Relaxed structures from a DFT study of the aqueous equilibrium [Ti(OH)4(H2O)2] + C4H4O4 ⇌ [TiO(C4H2O4)(H2O)3] + 2 H2O; ligand, in any protonation state: maleate

They can include metastable forms and fragments. Learned potentials proposed many of the starting structures.

A dissolved species (4 C, 8 H, 8 O and 1 Ti atoms, singlet), relaxed in B3LYP-D4 in a continuum of water:
21
pbc="F F F"
Ti 0.729 0.13 0.508
O -1.107 0.814 0.472
C -1.916 1.391 -0.362
O -3.031 1.799 -0.019
C -1.501 1.593 -1.788
C -0.773 0.807 -2.602
C -0.141 -0.527 -2.345
O 0.345 -0.796 -1.173
O -0.095 -1.338 -3.277
H -1.963 2.479 -2.234
H -0.696 1.111 -3.65
O 1.636 1.408 0.05
O 0.773 0.531 2.612
O -0.338 -1.932 1.497
O 2.343 -1.231 0.842
H 3.214 -0.873 1.083
H -1.141 -1.716 1.997
H 0.592 -0.187 3.242
H -0.648 -2.489 0.766
H 2.184 -1.999 1.415
H 1.532 1.024 2.965

A dissolved species (4 C, 10 H, 9 O and 1 Ti atoms, singlet), relaxed in B3LYP-D4 in a continuum of water:
24
pbc="F F F"
Ti 1.323 -0.698 1.532
O -0.424 0.196 0.981
C -0.946 0.721 -0.058
O -0.425 0.664 -1.201
C -2.243 1.421 0.182
C -3.039 2.08 -0.683
C -2.922 2.34 -2.152
O -3.805 2.981 -2.715
O -1.888 1.889 -2.832
H -2.569 1.379 1.223
H -3.951 2.521 -0.274
O 0.295 -2.575 1.175
O 1.129 -0.69 3.168
O 2.432 0.774 1.233
O 1.518 -1.189 -0.896
O 3.057 -2.02 1.469
H -1.238 1.374 -2.233
H 0.46 -2.979 0.306
H 0.361 -3.285 1.834
H 2.708 0.941 0.317
H 2.394 -0.959 -1.24
H 0.901 -0.506 -1.25
H 3.89 -1.584 1.224
H 2.983 -2.797 0.89

A dissolved species (4 C, 8 H, 8 O and 1 Ti atoms, singlet), relaxed in B3LYP-D4 in a continuum of water:
21
pbc="F F F"
Ti -0.578 -0.276 1.936
O 0.071 -0.303 -0.04
C 0.214 -1.248 -0.92
O -0.183 -2.41 -0.734
C 0.882 -0.944 -2.22
C 1.235 0.222 -2.795
C 1.095 1.644 -2.355
O 1.439 2.544 -3.113
O 0.606 1.929 -1.164
H 1.083 -1.852 -2.794
H 1.697 0.159 -3.784
O 0.41 -1.042 2.994
O -2.05 0.457 2.78
O 0.518 1.55 1.93
O -1.703 -1.963 1.345
H 0.383 1.093 -0.647
H -2.197 0.379 3.735
H 0.168 2.301 1.42
H 0.762 1.904 2.802
H -2.617 -1.781 1.071
H -1.237 -2.36 0.552

A dissolved species (4 C, 6 H, 7 O and 1 Ti atoms, singlet), relaxed in B3LYP-D4 in a continuum of water:
18
pbc="F F F"
Ti 0.799 -0.353 0.589
O 0.396 1.373 -0.185
C -0.226 1.873 -1.212
O -0.282 3.089 -1.412
C -0.879 0.96 -2.204
C -1.555 -0.188 -2.017
C -1.87 -0.926 -0.753
O -2.92 -1.571 -0.696
O -1.037 -0.878 0.245
H -0.873 1.376 -3.217
H -2.048 -0.625 -2.891
O 1.7 -1.184 -0.483
O 2.289 0.595 1.732
O 0.592 -1.571 2.311
H 2.038 1.192 2.458
H 3.07 0.1 2.031
H -0.293 -1.868 2.583
H 1.1 -1.394 3.121

A dissolved species with 12 outer waters (4 C, 32 H, 20 O and 1 Ti atoms, singlet), relaxed in B3LYP-D4 in a continuum of water:
57
pbc="F F F"
Ti 0.391 -0.299 -1.007
O -1.498 0.166 -1.198
C -2.218 1.009 -1.856
O -3.021 1.765 -1.277
C -2.08 1.046 -3.336
C -1.428 0.15 -4.101
C -0.728 -1.122 -3.707
O 0.217 -1.101 -2.832
O -1.068 -2.159 -4.299
H -2.608 1.866 -3.827
H -1.472 0.283 -5.188
O 1.103 1.152 -1.288
O 0.231 -0.119 1.078
O -0.827 -2.487 -0.314
O 2.108 -1.409 -0.725
H 2.783 -0.957 -0.141
H -1.761 -2.248 -0.1
H 0.295 -0.969 1.586
H -0.848 -3.146 -1.051
H 2.089 -2.364 -0.426
H 0.89 0.53 1.498
O 2.451 3.174 0.02
H 3.386 2.902 -0.125
H 1.939 2.544 -0.537
O -0.812 -4.225 -2.433
H 0.052 -4.661 -2.496
H -0.822 -3.576 -3.174
O 0.377 -2.666 2.032
H -0.149 -2.995 2.776
H -0.178 -2.796 1.216
O -4.646 3.551 -2.651
H -4.899 4.209 -1.987
H -4.061 2.923 -2.169
O 0.649 2.551 4.258
H 0.645 1.945 5.015
H -0.299 2.622 3.979
O 2.146 -3.877 0.264
H 1.672 -3.648 1.093
H 3.048 -4.108 0.536
O 1.956 1.507 2.125
H 2.107 2.237 1.471
H 1.54 1.907 2.932
O 3.798 -0.153 0.93
H 4.324 -0.744 1.489
H 3.21 0.349 1.543
O -1.927 2.83 3.378
H -2.167 2.143 2.707
H -2.595 2.747 4.076
O 4.98 2.022 -0.348
H 4.689 1.205 0.12
H 5.698 2.38 0.194
O -3.312 -1.672 0.571
H -3.098 -0.801 0.971
H -3.634 -2.215 1.307
O -2.431 0.906 1.476
H -1.512 0.59 1.337
H -2.674 1.306 0.614

A dissolved species with 12 outer waters (4 C, 32 H, 20 O and 1 Ti atoms, singlet), relaxed in B3LYP-D4 in a continuum of water:
57
pbc="F F F"
Ti -0.02 0.482 -0.537
O -1.564 1.706 -0.445
C -2.315 2.395 -1.236
O -3.178 3.178 -0.806
C -2.163 2.284 -2.72
C -1.898 1.203 -3.476
C -1.654 -0.21 -3.052
O -1.007 -0.459 -1.967
O -2.079 -1.119 -3.787
H -2.42 3.211 -3.241
H -1.956 1.32 -4.562
O 1.107 1.375 -1.358
O 0.592 1.102 1.349
O -1.532 -0.965 0.964
O 1.032 -1.269 -0.351
H 1.896 -1.283 0.162
H -2.421 -0.677 1.297
H 0.448 0.485 2.128
H -1.589 -1.862 0.578
H 0.525 -2.12 -0.247
H 1.537 1.396 1.35
O -1.547 -3.645 -2.815
H -0.862 -4.018 -3.39
H -1.721 -2.74 -3.178
O -3.72 -0.029 2.23
H -3.824 0.937 2.056
H -3.29 -0.078 3.115
O -4.007 2.698 1.774
H -3.657 2.911 0.874
H -3.428 3.177 2.386
O -2.271 -0.172 4.638
H -2.524 -0.912 5.21
H -1.398 -0.427 4.258
O -0.691 -3.303 -0.263
H -0.988 -3.483 -1.195
H -0.547 -4.167 0.15
O 3.134 1.691 0.742
H 3.672 2.461 0.981
H 2.819 1.846 -0.168
O 0.002 -0.721 3.156
H 0.768 -1.346 3.199
H -0.563 -1.03 2.403
O 3.347 -1.097 0.888
H 3.933 -1.336 0.124
H 3.4 -0.118 0.948
O 3.095 0.145 -2.864
H 2.403 0.597 -2.328
H 3.575 0.86 -3.307
O 2.191 -2.368 3.048
H 2.778 -2.354 3.819
H 2.708 -1.955 2.319
O 0.684 4.144 -1.561
H -0.018 4.326 -0.919
H 0.82 3.174 -1.498
O 4.659 -1.595 -1.426
H 5.581 -1.301 -1.48
H 4.146 -0.944 -1.968

A dissolved species with 12 outer waters (4 C, 34 H, 21 O and 1 Ti atoms, singlet), relaxed in B3LYP-D4 in a continuum of water:
60
pbc="F F F"
Ti -0.15 -0.436 0.468
O -2.047 0.05 -0.092
C -2.797 0.127 -1.117
O -2.424 -0.173 -2.281
C -4.184 0.609 -0.838
C -5.206 0.836 -1.686
C -5.315 0.691 -3.169
O -6.375 0.984 -3.724
O -4.299 0.26 -3.879
H -4.366 0.801 0.222
H -6.14 1.195 -1.247
O -0.683 -2.465 0.082
O -0.423 -0.493 2.109
O 0.554 1.276 0.266
O 0.228 -0.648 -2.028
O 1.849 -1.243 0.375
H -3.483 0.054 -3.29
H -0.123 -2.931 -0.579
H -0.723 -3.063 0.889
H 0.957 1.543 -0.591
H 0.768 0.141 -2.273
H -0.688 -0.482 -2.346
H 2.555 -0.624 0.014
H 1.908 -2.039 -0.199
O 1.861 1.515 -2.17
H 2.687 1.166 -1.766
H 2.113 2.218 -2.812
O -8.637 1.998 -2.422
H -9.389 1.579 -2.865
H -7.846 1.621 -2.866
O 0.398 -2.296 3.978
H 1.355 -2.236 3.769
H 0.024 -1.582 3.407
O 2.461 3.515 -3.98
H 2.6 3.178 -4.88
H 3.279 3.992 -3.772
O -0.774 -4.022 2.226
H -0.298 -3.501 2.925
H -0.25 -4.828 2.103
O 1.331 -3.059 -1.651
H 1.623 -3.688 -2.327
H 1.012 -2.248 -2.114
O 3.774 0.262 -0.655
H 4.43 -0.312 -1.08
H 4.275 0.792 0.027
O 3.469 1.063 3.365
H 2.648 1.557 3.11
H 3.253 0.111 3.253
O -0.875 1.434 3.981
H -0.628 1.068 4.843
H -0.772 0.683 3.347
O 1.299 2.533 2.569
H 0.558 2.27 3.157
H 1.058 2.129 1.698
O 4.994 1.71 1.237
H 4.489 1.467 2.062
H 5.911 1.449 1.411
O 2.912 -1.667 2.926
H 3.696 -2.235 2.873
H 2.568 -1.608 2.005

A dissolved species with 12 outer waters (4 C, 34 H, 21 O and 1 Ti atoms, singlet), relaxed in B3LYP-D4 in a continuum of water:
60
pbc="F F F"
Ti -0.334 -0.643 0.476
O -2.254 -0.132 -0.046
C -2.814 0.413 -1.051
O -2.408 0.267 -2.234
C -4.007 1.253 -0.738
C -4.62 2.179 -1.501
C -4.333 2.67 -2.884
O -4.937 3.645 -3.316
O -3.435 2.056 -3.636
H -4.39 1.106 0.275
H -5.461 2.714 -1.054
O -0.997 -2.634 0.516
O -0.461 -0.379 2.125
O 0.359 0.985 -0.135
O -0.191 -1.258 -2.028
O 1.554 -1.5 0.339
H -3.006 1.262 -3.143
H -0.817 -3.211 -0.272
H -0.747 -3.159 1.338
H 0.733 1.004 -1.046
H 0.551 -0.692 -2.347
H -1.006 -0.778 -2.305
H 2.321 -0.934 0.053
H 1.876 -2.118 1.055
O 2.452 1.985 1.202
H 1.61 1.721 0.735
H 2.526 2.945 1.101
O 3.139 -1.425 4.22
H 2.641 -0.596 3.978
H 4.076 -1.182 4.177
O -0.255 -3.914 2.701
H -0.578 -3.279 3.383
H 0.71 -3.728 2.633
O 2.362 -3.111 2.288
H 3.067 -3.739 2.07
H 2.717 -2.531 3.019
O -1.17 -1.848 4.299
H -0.583 -1.599 5.028
H -0.924 -1.244 3.554
O 3.552 0.128 -0.473
H 4.468 -0.147 -0.319
H 3.382 0.881 0.144
O 1.694 0.618 -2.544
H 1.708 1.339 -3.22
H 2.558 0.581 -2.09
O 1.437 2.544 -4.456
H 0.518 2.906 -4.429
H 2.013 3.318 -4.365
O -1.117 3.614 -4.412
H -1.331 4.016 -5.268
H -1.903 3.08 -4.186
O -1.741 1.991 2.88
H -1.117 2.415 3.488
H -1.291 1.159 2.614
O -0.47 -3.916 -1.799
H -0.258 -2.995 -2.09
H 0.379 -4.384 -1.79
O 1.644 0.723 3.55
H 0.866 0.306 3.113
H 2.04 1.253 2.822
